Relaxed surfaces of ScHf2Ti6N9 (R-3m)

Miller indices refer to the conventional cell with roughly a = 3.0 Å, c = 68.3 Å. A slab's termination, or an adsorbate's site, needn't be the most stable one. Unless it was free, the lattice is the bulk crystal's, which may come from another functional.

A (01-18) slab (10 Hf, 45 N, 5 Sc and 30 Ti atoms), relaxed in r2SCAN:
90
Lattice="3.0462 0 0 0 23.7547 0 0 0 32.3208" pbc="T T F"
N 0 13.634 7.798
Ti 1.523 14.439 8.717
Hf 0 11.875 8.893
N 1.523 10.33 9.212
N 0 15.554 9.853
Ti 0 9.002 9.959
N 1.523 13.001 10.059
N 1.523 7.612 10.3
Ti 0 6.271 10.939
Sc 1.523 16.565 10.981
N 1.523 4.822 11.217
Ti 0 13.923 11.275
Hf 1.523 11.239 11.402
Ti 0 3.495 11.805
N 0 9.659 11.85
N 1.523 2.04 12.086
N 0 17.65 12.222
Ti 1.523 8.269 12.379
N 1.523 14.883 12.375
Ti 0 0.668 12.647
N 0 12.325 12.645
N 1.523 22.969 12.843
N 0 6.891 12.85
Ti 1.523 5.484 13.289
Ti 1.523 18.556 13.334
Hf 0 21.463 13.325
Sc 0 15.899 13.588
N 0 4.071 13.724
Ti 1.523 13.228 13.828
Hf 0 10.516 13.953
Ti 1.523 2.67 14.15
N 1.523 8.945 14.408
N 0 19.495 14.516
N 0 1.224 14.563
N 1.523 16.963 14.777
Ti 0 7.539 14.855
N 0 14.138 14.961
Ti 1.523 23.542 14.978
N 1.523 11.61 15.187
N 1.523 6.135 15.321
N 0 22.138 15.406
Ti 0 4.71 15.746
Hf 1.523 20.532 15.803
Ti 0 17.89 15.908
N 1.523 3.284 16.16
Sc 1.523 15.161 16.16
Ti 0 12.432 16.413
Hf 1.523 9.79 16.518
Ti 0 1.858 16.574
N 0 8.184 16.914
N 1.523 0.433 17
N 1.523 18.711 17.134
Ti 1.523 6.779 17.343
N 0 16.184 17.36
N 1.523 13.359 17.544
Ti 0 22.783 17.466
N 0 5.343 17.758
N 0 10.827 17.805
N 1.523 21.377 17.913
Ti 1.523 3.897 18.171
Hf 0 19.805 18.368
Ti 1.523 17.094 18.493
N 0 2.496 18.596
Sc 0 14.422 18.733
Ti 1.523 1.083 19.032
Hf 0 8.859 18.996
Ti 1.523 11.766 18.986
N 1.523 7.353 19.478
N 0 23.43 19.471
Ti 0 5.899 19.674
N 0 17.997 19.676
N 1.523 15.438 19.946
Ti 1.523 22.053 19.942
N 0 12.672 20.099
N 1.523 4.527 20.235
Ti 0 3.072 20.515
N 0 20.663 20.471
Hf 1.523 19.083 20.919
Ti 0 16.398 21.046
N 1.523 1.745 21.104
Sc 1.523 13.757 21.34
Ti 0 0.296 21.381
N 1.523 22.71 22.02
N 1.523 17.321 22.262
Ti 0 21.32 22.362
N 0 14.768 22.468
N 1.523 19.992 23.109
Hf 0 18.446 23.428
Ti 1.523 15.883 23.604
N 0 16.688 24.523

A (0 1 -1 11) slab (10 Hf, 45 N, 5 Sc and 30 Ti atoms), relaxed in r2SCAN with the first 47 atoms held:
90
Lattice="3.0462 0 0 1.5231 24.665 0 0 0 30.0502" pbc="T T F"
Hf 1.523 17.647 11.774
N 3.046 2.318 11.931
Ti 1.523 0.851 12.261
N 3.046 7.795 12.353
N 1.523 10.334 12.48
N 1.523 24.065 12.598
N 3.046 13.132 12.717
N 1.523 15.671 12.843
Ti 3.046 22.615 12.936
N 1.523 21.147 13.266
Hf 3.046 5.818 13.423
Ti 1.523 8.526 13.621
Ti 3.046 19.7 13.605
N 1.523 4.18 13.68
Sc 3.046 11.215 13.812
N 1.523 18.25 13.943
Ti 3.046 2.731 14.018
Ti 1.523 13.905 14.003
Hf 3.046 16.613 14.201
N 1.523 1.284 14.357
Ti 1.523 24.481 14.688
N 1.523 6.76 14.78
N 3.046 9.299 14.907
N 3.046 23.031 15.025
N 1.523 12.097 15.144
N 3.046 14.636 15.27
Ti 1.523 21.58 15.363
N 3.046 20.112 15.693
Hf 1.523 4.784 15.849
Ti 3.046 7.491 16.048
Ti 1.523 18.665 16.032
N 3.046 3.146 16.107
Sc 1.523 10.181 16.238
Ti 1.523 1.696 16.445
Ti 3.046 12.871 16.429
N 3.046 17.216 16.37
Hf 1.523 15.578 16.628
N 3.046 0.249 16.784
Ti 3.046 23.447 17.114
N 3.046 5.726 17.207
N 1.523 8.265 17.333
N 1.523 21.996 17.452
N 3.046 11.062 17.57
N 1.523 13.601 17.697
Ti 3.046 20.546 17.789
N 1.523 19.078 18.12
Hf 3.046 3.749 18.276
N 3.046 9.661 7.678
Hf 3.046 7.82 8.617
Ti 1.523 10.426 8.597
N 1.523 6.203 8.758
Sc 3.046 13.279 9.02
Ti 3.046 4.778 9.311
N 1.523 3.318 9.506
N 1.523 8.792 9.889
Ti 3.046 1.872 9.989
N 3.046 11.389 10.006
N 1.523 0.385 10.154
N 1.523 14.11 10.254
Ti 1.523 23.65 10.65
N 3.046 22.152 10.842
Hf 1.523 6.844 11.012
Ti 3.046 9.587 11.163
N 3.046 5.201 11.252
Ti 1.523 20.716 11.315
Sc 1.523 12.19 11.361
N 3.046 19.251 11.43
Ti 1.523 3.758 11.624
Ti 3.046 14.865 11.556
Ti 3.046 17.67 18.42
N 1.523 2.146 18.628
Ti 1.523 6.58 18.59
Ti 3.046 0.693 18.733
Ti 1.523 11.843 18.828
N 1.523 16.217 18.793
Sc 3.046 9.123 18.907
Hf 3.046 14.582 19.047
N 3.046 23.913 19.204
Ti 1.523 22.423 19.399
N 3.046 7.172 19.545
N 3.046 21.031 19.892
N 1.523 10.198 20.03
Ti 1.523 19.538 20.059
N 3.046 12.675 20.154
N 3.046 18.106 20.545
Ti 1.523 16.661 20.736
Ti 3.046 11.102 21.323
N 3.046 15.251 21.315
Hf 1.523 13.673 21.447
N 1.523 11.799 22.322

A (0 1 -1 14) slab (10 Hf, 45 N, 5 Sc and 30 Ti atoms), relaxed in r2SCAN:
90
Lattice="3.0462 0 0 0 25.8139 0 0 0 27.8217" pbc="T T F"
N 0 4.607 7.705
N 0 10.139 8.431
N 1.523 1.111 8.534
Hf 0 2.719 8.511
Ti 1.523 5.299 8.693
N 1.523 24.037 9.04
Ti 0 25.488 8.979
Sc 0 8.212 9.101
Ti 1.523 10.757 9.384
N 1.523 21.108 9.37
Ti 0 22.583 9.383
N 1.523 18.189 9.676
Ti 0 19.677 9.686
N 1.523 3.583 9.854
N 1.523 15.258 9.859
Ti 0 16.72 9.953
N 0 6.134 10.139
Hf 0 13.684 10.055
N 1.523 8.928 10.511
Hf 1.523 1.571 10.851
N 0 11.528 10.865
N 0 25.735 10.955
Ti 0 4.284 11.174
Ti 1.523 24.273 11.201
N 0 22.813 11.379
Sc 1.523 6.912 11.474
Ti 1.523 21.33 11.526
N 0 19.86 11.68
Ti 0 9.652 11.848
Ti 1.523 18.4 11.819
N 0 16.894 11.939
Ti 1.523 15.39 12.061
N 0 13.938 12.224
N 0 2.391 12.266
Hf 1.523 12.277 12.287
N 1.523 4.918 12.521
N 0 7.685 12.908
Hf 0 0.33 13.185
N 1.523 10.211 13.212
N 1.523 24.502 13.305
Ti 0 23.036 13.483
Ti 1.523 3.012 13.591
N 1.523 21.56 13.65
Ti 0 20.076 13.781
Sc 0 5.684 13.911
N 1.523 18.591 13.911
Ti 0 17.106 14.041
Ti 1.523 8.356 14.231
N 1.523 15.622 14.172
Ti 0 14.145 14.338
N 1.523 12.679 14.516
N 1.523 1.156 14.61
Hf 0 11.037 14.637
N 0 3.682 14.914
N 1.523 6.45 15.301
Hf 1.523 24.904 15.535
N 0 8.976 15.555
N 0 23.243 15.598
Ti 1.523 21.792 15.76
N 0 20.287 15.883
Ti 0 1.715 15.973
Ti 1.523 18.781 16.002
N 0 17.322 16.142
Sc 1.523 4.455 16.348
Ti 1.523 15.852 16.296
N 0 14.368 16.443
Ti 0 7.084 16.648
Ti 1.523 12.908 16.62
N 0 11.446 16.867
Hf 1.523 9.796 16.971
N 0 25.653 16.957
N 1.523 2.439 17.311
N 0 5.234 17.683
Hf 0 23.497 17.767
Ti 0 20.462 17.869
N 1.523 7.784 17.968
N 1.523 21.924 17.962
Ti 0 17.504 18.136
N 1.523 18.992 18.146
Ti 1.523 0.611 18.437
Ti 0 14.599 18.439
N 1.523 16.074 18.452
Sc 0 3.156 18.72
Ti 0 11.694 18.842
N 1.523 13.145 18.782
Ti 1.523 6.068 19.129
Hf 0 8.648 19.311
N 1.523 10.256 19.288
N 0 1.228 19.391
N 0 6.76 20.117

A (0 1 -1 17) slab (10 Hf, 45 N, 5 Sc and 30 Ti atoms), relaxed in r2SCAN with the first 31 atoms held:
90
Lattice="3.0462 0 0 1.5231 27.1712 0 0 0 25.5035" pbc="T T F"
N 3.046 20.116 11.08
Sc 1.523 15.56 11.238
N 3.046 11.003 11.395
Ti 3.046 18.172 11.906
N 1.523 13.479 11.973
Ti 3.046 5.723 12.128
N 1.523 7.21 12.055
Hf 3.046 8.868 12.094
N 1.523 4.239 12.203
N 1.523 1.248 12.339
Ti 3.046 2.736 12.266
Ti 1.523 26.932 12.412
Ti 1.523 23.945 12.55
N 3.046 25.429 12.475
Hf 1.523 20.801 12.585
N 3.046 22.458 12.623
N 3.046 16.189 12.705
Ti 1.523 11.496 12.772
N 1.523 18.665 13.283
Sc 3.046 14.108 13.441
N 1.523 9.552 13.598
Ti 1.523 16.721 14.109
N 3.046 12.027 14.176
Ti 1.523 4.272 14.331
N 3.046 5.759 14.258
Hf 1.523 7.416 14.297
N 3.046 2.788 14.406
Ti 1.523 1.284 14.469
N 1.523 26.968 14.542
Ti 3.046 25.481 14.615
N 1.523 23.978 14.678
N 1.523 10.02 7.566
Hf 3.046 11.601 7.747
N 1.523 16.156 7.708
Ti 3.046 21.044 7.746
N 1.523 7.069 7.813
N 1.523 4.093 7.933
Ti 3.046 8.552 7.878
Ti 3.046 5.581 8.037
N 1.523 1.158 8.079
N 3.046 25.392 8.117
Ti 3.046 2.633 8.168
Hf 1.523 23.838 8.184
Ti 1.523 26.857 8.289
Ti 1.523 14.51 8.394
N 3.046 19.258 8.374
Sc 3.046 17.069 8.703
N 1.523 21.602 8.885
N 1.523 12.388 9.13
Ti 1.523 19.579 9.71
N 3.046 14.892 9.756
N 3.046 8.619 9.859
Hf 1.523 10.291 9.904
N 3.046 5.662 10.022
Ti 1.523 7.132 9.974
Ti 1.523 4.172 10.099
Ti 1.523 1.194 10.238
N 3.046 2.683 10.162
N 1.523 26.877 10.298
Hf 3.046 22.275 10.377
N 1.523 23.928 10.378
Ti 3.046 25.409 10.353
Ti 3.046 12.949 10.509
N 1.523 17.66 10.474
Ti 3.046 22.525 14.735
Hf 3.046 19.359 14.768
N 1.523 21.018 14.823
N 1.523 14.767 14.907
Ti 3.046 10.083 15.021
N 3.046 17.242 15.507
Sc 1.523 12.724 15.655
N 3.046 8.08 15.81
Ti 3.046 2.768 16.392
N 1.523 10.639 16.441
N 1.523 4.21 16.497
Ti 1.523 27.013 16.537
N 1.523 1.321 16.624
Ti 3.046 15.175 16.622
Hf 3.046 5.872 16.678
Ti 1.523 24.051 16.667
Ti 1.523 21.045 16.81
N 3.046 25.535 16.768
Hf 1.523 17.897 16.924
N 3.046 22.535 16.884
N 3.046 13.217 17.04
Ti 1.523 8.455 17.134
N 3.046 19.562 17.086
N 1.523 15.952 17.552
N 1.523 6.745 17.805
Sc 3.046 11.304 17.766

A (01-18) slab (8 Hf, 36 N, 4 Sc and 24 Ti atoms), relaxed in RPBE with the first 54 atoms held:
72
Lattice="3.0772 0 0 0 24.0037 0 0 0 29.9568" pbc="T T F"
N 1.539 4.901 11.16
Ti 0 14.184 11.248
Sc 1.539 16.903 11.16
Hf 1.539 11.436 11.326
Ti 0 3.477 11.649
N 0 9.822 11.755
N 1.539 2.039 12.133
Ti 1.539 8.393 12.242
N 0 17.926 12.407
N 1.539 15.091 12.459
Ti 0 0.62 12.623
N 0 12.517 12.591
N 0 6.975 12.733
N 1.539 23.195 13.11
Ti 1.539 5.536 13.217
Hf 0 21.581 13.54
Ti 1.539 18.833 13.618
N 0 4.112 13.706
Sc 0 16.114 13.706
Ti 1.539 13.395 13.793
Hf 0 10.647 13.871
Ti 1.539 2.689 14.194
N 1.539 9.033 14.301
N 0 1.25 14.678
Ti 0 7.604 14.788
N 0 19.71 14.82
N 0 14.302 15.004
N 1.539 17.137 14.953
N 1.539 11.728 15.136
Ti 1.539 23.835 15.169
N 1.539 6.186 15.278
N 0 22.406 15.656
Ti 0 4.747 15.762
Hf 1.539 20.792 16.086
Ti 0 18.044 16.164
N 1.539 3.323 16.251
Ti 0 12.606 16.338
Sc 1.539 15.325 16.251
Hf 1.539 9.858 16.417
Ti 0 1.9 16.74
N 0 8.244 16.846
N 1.539 0.461 17.224
Ti 1.539 6.815 17.333
N 1.539 18.922 17.366
N 1.539 13.513 17.55
N 0 16.348 17.498
Ti 0 23.046 17.714
N 0 5.397 17.824
N 1.539 21.617 18.201
Ti 1.539 3.958 18.308
Hf 0 20.003 18.631
Ti 1.539 17.255 18.709
N 0 2.534 18.797
Sc 0 14.536 18.797
N 0 13.996 7.773
Ti 1.539 14.772 8.733
Hf 0 12.166 8.818
N 1.539 10.569 9.099
Ti 0 9.201 9.836
N 0 15.875 9.941
N 1.539 13.264 10.03
N 1.539 7.746 10.167
Ti 0 6.37 10.826
Ti 1.539 1.066 19.13
N 0 23.693 19.79
N 0 18.175 19.927
N 1.539 15.564 20.015
Ti 1.539 22.238 20.121
N 0 20.87 20.858
Hf 1.539 19.273 21.138
Ti 0 16.667 21.224
N 1.539 17.443 22.184

A (01-18) slab (8 Hf, 36 N, 4 Sc and 24 Ti atoms), relaxed in RPBE with the first 37 atoms held:
72
Lattice="3.0772 0 0 0 24.0037 0 0 0 29.9568" pbc="T T F"
N 0 13.996 6.523
Ti 1.539 14.772 7.483
Hf 0 12.166 7.568
N 1.539 10.569 7.849
Ti 0 9.201 8.586
N 0 15.875 8.691
N 1.539 13.264 8.78
N 1.539 7.746 8.917
Ti 0 6.37 9.576
N 1.539 4.901 9.91
Sc 1.539 16.903 9.91
Ti 0 14.184 9.998
Hf 1.539 11.436 10.076
Ti 0 3.477 10.399
N 0 9.822 10.505
N 1.539 2.039 10.883
Ti 1.539 8.393 10.992
N 1.539 15.091 11.209
N 0 17.926 11.157
N 0 12.517 11.341
Ti 0 0.62 11.373
N 0 6.975 11.483
N 1.539 23.195 11.86
Ti 1.539 5.536 11.967
Hf 0 21.581 12.29
Ti 1.539 18.833 12.368
N 0 4.112 12.456
Ti 1.539 13.395 12.543
Sc 0 16.114 12.456
Hf 0 10.647 12.621
Ti 1.539 2.689 12.944
N 1.539 9.033 13.051
N 0 1.25 13.428
Ti 0 7.604 13.538
N 0 19.71 13.57
N 1.539 17.137 13.703
N 0 14.302 13.754
N 1.539 11.704 13.926
Ti 1.539 23.839 13.913
N 1.539 6.183 14.029
N 0 22.378 14.313
Ti 0 4.741 14.48
Hf 1.539 20.768 14.815
Ti 0 18.036 14.864
N 1.539 3.332 14.979
Sc 1.539 15.333 15.018
Hf 1.539 9.73 15.147
Ti 0 12.669 15.144
Ti 0 1.899 15.435
N 0 8.246 15.687
N 1.539 0.473 15.929
Ti 1.539 6.767 15.944
N 1.539 18.936 16.098
N 1.539 13.525 16.329
N 0 16.333 16.292
Ti 0 23.052 16.368
N 0 5.403 16.564
Ti 1.539 3.931 16.887
N 1.539 21.64 16.911
Ti 1.539 17.28 17.421
Hf 0 20.029 17.367
N 0 2.579 17.521
Sc 0 14.613 17.631
Ti 1.539 1.092 17.824
N 0 23.724 18.47
N 0 18.22 18.663
N 1.539 15.607 18.806
Ti 1.539 22.278 18.815
N 0 20.928 19.578
Hf 1.539 19.341 19.87
Ti 0 16.742 19.985
N 1.539 17.521 20.935

A (01-18) slab with H added as an adsorbate (1 H, 16 Hf, 72 N, 8 Sc and 48 Ti atoms), relaxed in RPBE with the first 74 atoms held:
145
Lattice="6.1544 0 0 0 24.0037 0 0 0 29.9568" pbc="T T F"
N 0 13.996 6.523
N 3.077 13.996 6.523
Ti 1.539 14.772 7.483
Ti 4.616 14.772 7.483
Hf 0 12.166 7.568
Hf 3.077 12.166 7.568
N 1.539 10.569 7.849
N 4.616 10.569 7.849
Ti 0 9.201 8.586
Ti 3.077 9.201 8.586
N 0 15.875 8.691
N 3.077 15.875 8.691
N 1.539 13.264 8.78
N 4.616 13.264 8.78
N 1.539 7.746 8.917
N 4.616 7.746 8.917
Ti 0 6.37 9.576
Ti 3.077 6.37 9.576
N 1.539 4.901 9.91
N 4.616 4.901 9.91
Sc 1.539 16.903 9.91
Sc 4.616 16.903 9.91
Ti 0 14.184 9.998
Ti 3.077 14.184 9.998
Hf 1.539 11.436 10.076
Hf 4.616 11.436 10.076
Ti 0 3.477 10.399
Ti 3.077 3.477 10.399
N 0 9.822 10.505
N 3.077 9.822 10.505
N 1.539 2.039 10.883
N 4.616 2.039 10.883
Ti 1.539 8.393 10.992
Ti 4.616 8.393 10.992
N 1.539 15.091 11.209
N 4.616 15.091 11.209
N 0 17.926 11.157
N 3.077 17.926 11.157
N 0 12.517 11.341
N 3.077 12.517 11.341
Ti 0 0.62 11.373
Ti 3.077 0.62 11.373
N 0 6.975 11.483
N 3.077 6.975 11.483
N 1.539 23.195 11.86
N 4.616 23.195 11.86
Ti 1.539 5.536 11.967
Ti 4.616 5.536 11.967
Hf 0 21.581 12.29
Hf 3.077 21.581 12.29
Ti 1.539 18.833 12.368
Ti 4.616 18.833 12.368
N 0 4.112 12.456
N 3.077 4.112 12.456
Ti 1.539 13.395 12.543
Ti 4.616 13.395 12.543
Sc 0 16.114 12.456
Sc 3.077 16.114 12.456
Hf 0 10.647 12.621
Hf 3.077 10.647 12.621
Ti 1.539 2.689 12.944
Ti 4.616 2.689 12.944
N 1.539 9.033 13.051
N 4.616 9.033 13.051
N 0 1.25 13.428
N 3.077 1.25 13.428
Ti 0 7.604 13.538
Ti 3.077 7.604 13.538
N 0 19.71 13.57
N 3.077 19.71 13.57
N 1.539 17.137 13.703
N 4.616 17.137 13.703
N 0 14.302 13.754
N 3.077 14.302 13.754
N 1.532 11.707 13.933
N 4.623 11.707 13.933
Ti 1.538 23.839 13.909
Ti 4.616 23.839 13.909
N 1.538 6.181 14.029
N 4.616 6.181 14.029
N 0 22.378 14.312
N 3.077 22.377 14.312
Ti 0 4.737 14.483
Ti 3.077 4.734 14.48
Hf 1.539 20.767 14.815
Hf 4.616 20.767 14.815
Ti 0 18.036 14.865
Ti 3.077 18.035 14.866
N 1.538 3.328 14.978
N 4.616 3.328 14.978
Sc 1.539 15.336 15.019
Sc 4.616 15.336 15.019
Ti 0 12.683 15.091
Hf 1.531 9.734 15.161
Hf 4.623 9.734 15.161
Ti 3.077 12.69 15.155
Ti 0 1.898 15.438
Ti 3.077 1.898 15.438
N 0 8.212 15.68
N 3.077 8.249 15.666
N 1.538 0.471 15.93
N 4.616 0.471 15.93
Ti 1.539 6.759 15.942
Ti 4.616 6.759 15.942
H 0 10.877 16.071
N 1.538 18.935 16.099
N 4.616 18.935 16.099
N 1.552 13.538 16.33
N 4.603 13.538 16.33
N 0 16.333 16.292
N 3.077 16.34 16.29
Ti 0 23.051 16.366
Ti 3.077 23.052 16.366
N 0 5.395 16.559
N 3.077 5.406 16.572
Ti 1.54 3.93 16.888
Ti 4.615 3.93 16.888
N 1.539 21.64 16.912
N 4.616 21.64 16.912
Ti 1.537 17.281 17.424
Ti 4.617 17.281 17.424
Hf 0 20.028 17.367
Hf 3.077 20.028 17.367
N 0 2.576 17.522
N 3.077 2.577 17.525
Sc 0 14.61 17.623
Sc 3.077 14.615 17.626
Ti 1.539 1.091 17.826
Ti 4.615 1.091 17.826
N 0 23.722 18.469
N 3.077 23.722 18.469
N 0 18.22 18.665
N 3.077 18.219 18.664
N 1.537 15.612 18.805
N 4.617 15.612 18.805
Ti 1.539 22.276 18.816
Ti 4.616 22.276 18.816
N 0 20.928 19.578
N 3.077 20.927 19.579
Hf 1.538 19.339 19.871
Hf 4.616 19.339 19.871
Ti 0 16.741 19.986
Ti 3.077 16.742 19.986
N 1.539 17.523 20.936
N 4.616 17.523 20.936

A (01-18) slab with H added as an adsorbate (1 H, 16 Hf, 72 N, 8 Sc and 48 Ti atoms), relaxed in RPBE with the first 74 atoms held:
145
Lattice="6.1544 0 0 0 24.0037 0 0 0 29.9568" pbc="T T F"
N 0 13.996 6.523
N 3.077 13.996 6.523
Ti 1.539 14.772 7.483
Ti 4.616 14.772 7.483
Hf 0 12.166 7.568
Hf 3.077 12.166 7.568
N 1.539 10.569 7.849
N 4.616 10.569 7.849
Ti 0 9.201 8.586
Ti 3.077 9.201 8.586
N 0 15.875 8.691
N 3.077 15.875 8.691
N 1.539 13.264 8.78
N 4.616 13.264 8.78
N 1.539 7.746 8.917
N 4.616 7.746 8.917
Ti 0 6.37 9.576
Ti 3.077 6.37 9.576
N 1.539 4.901 9.91
N 4.616 4.901 9.91
Sc 1.539 16.903 9.91
Sc 4.616 16.903 9.91
Ti 0 14.184 9.998
Ti 3.077 14.184 9.998
Hf 1.539 11.436 10.076
Hf 4.616 11.436 10.076
Ti 0 3.477 10.399
Ti 3.077 3.477 10.399
N 0 9.822 10.505
N 3.077 9.822 10.505
N 1.539 2.039 10.883
N 4.616 2.039 10.883
Ti 1.539 8.393 10.992
Ti 4.616 8.393 10.992
N 1.539 15.091 11.209
N 4.616 15.091 11.209
N 0 17.926 11.157
N 3.077 17.926 11.157
N 0 12.517 11.341
N 3.077 12.517 11.341
Ti 0 0.62 11.373
Ti 3.077 0.62 11.373
N 0 6.975 11.483
N 3.077 6.975 11.483
N 1.539 23.195 11.86
N 4.616 23.195 11.86
Ti 1.539 5.536 11.967
Ti 4.616 5.536 11.967
Hf 0 21.581 12.29
Hf 3.077 21.581 12.29
Ti 1.539 18.833 12.368
Ti 4.616 18.833 12.368
N 0 4.112 12.456
N 3.077 4.112 12.456
Ti 1.539 13.395 12.543
Ti 4.616 13.395 12.543
Sc 0 16.114 12.456
Sc 3.077 16.114 12.456
Hf 0 10.647 12.621
Hf 3.077 10.647 12.621
Ti 1.539 2.689 12.944
Ti 4.616 2.689 12.944
N 1.539 9.033 13.051
N 4.616 9.033 13.051
N 0 1.25 13.428
N 3.077 1.25 13.428
Ti 0 7.604 13.538
Ti 3.077 7.604 13.538
N 0 19.71 13.57
N 3.077 19.71 13.57
N 1.539 17.137 13.703
N 4.616 17.137 13.703
N 0 14.302 13.754
N 3.077 14.302 13.754
N 1.539 11.704 13.923
N 4.616 11.704 13.922
Ti 1.539 23.84 13.912
Ti 4.616 23.84 13.912
N 1.539 6.184 14.028
N 4.616 6.184 14.029
N 3.078 22.377 14.314
N 6.154 22.377 14.314
Ti 0.001 4.742 14.483
Ti 3.077 4.742 14.483
Hf 1.539 20.767 14.819
Hf 4.616 20.768 14.82
Ti 0.001 18.034 14.862
Ti 3.076 18.034 14.862
N 1.539 3.334 14.977
N 4.616 3.334 14.978
Sc 1.539 15.334 15.016
Sc 4.616 15.334 15.015
Hf 1.539 9.732 15.147
Hf 4.616 9.731 15.147
Ti 3.078 12.666 15.141
Ti 6.154 12.666 15.141
Ti 0.001 1.905 15.434
Ti 3.076 1.905 15.434
N 0 8.25 15.688
N 3.077 8.25 15.688
N 1.539 0.475 15.929
N 4.616 0.474 15.93
Ti 1.539 6.772 15.943
Ti 4.616 6.771 15.944
N 1.539 18.931 16.1
N 4.616 18.938 16.099
N 1.539 13.526 16.337
N 4.616 13.525 16.334
N 0 16.33 16.289
N 3.077 16.33 16.289
Ti 0 23.051 16.369
Ti 3.077 23.051 16.369
N 0 5.406 16.566
N 3.077 5.406 16.566
Ti 1.539 3.94 16.885
Ti 4.616 3.937 16.886
N 1.539 21.636 16.919
N 4.616 21.64 16.919
Ti 1.539 17.267 17.428
Ti 4.616 17.286 17.408
Hf 0 20.017 17.377
Hf 3.077 20.017 17.377
N 0 2.585 17.519
N 3.078 2.585 17.519
Sc 0.004 14.595 17.61
Sc 3.073 14.595 17.61
Ti 1.539 1.096 17.823
Ti 4.616 1.091 17.825
N 3.079 23.738 18.472
N 6.153 23.738 18.472
N 0.008 18.218 18.671
N 3.07 18.218 18.671
N 1.539 15.609 18.805
N 4.616 15.59 18.848
Ti 1.539 22.311 18.808
Ti 4.616 22.295 18.815
N 0.002 20.932 19.579
N 3.075 20.932 19.579
Ti 3.146 16.707 19.917
Ti 6.085 16.707 19.917
Hf 1.539 19.392 19.871
Hf 4.616 19.35 19.885
N 4.616 17.496 20.944
N 1.539 17.502 21.034
H 1.539 17.54 22.056
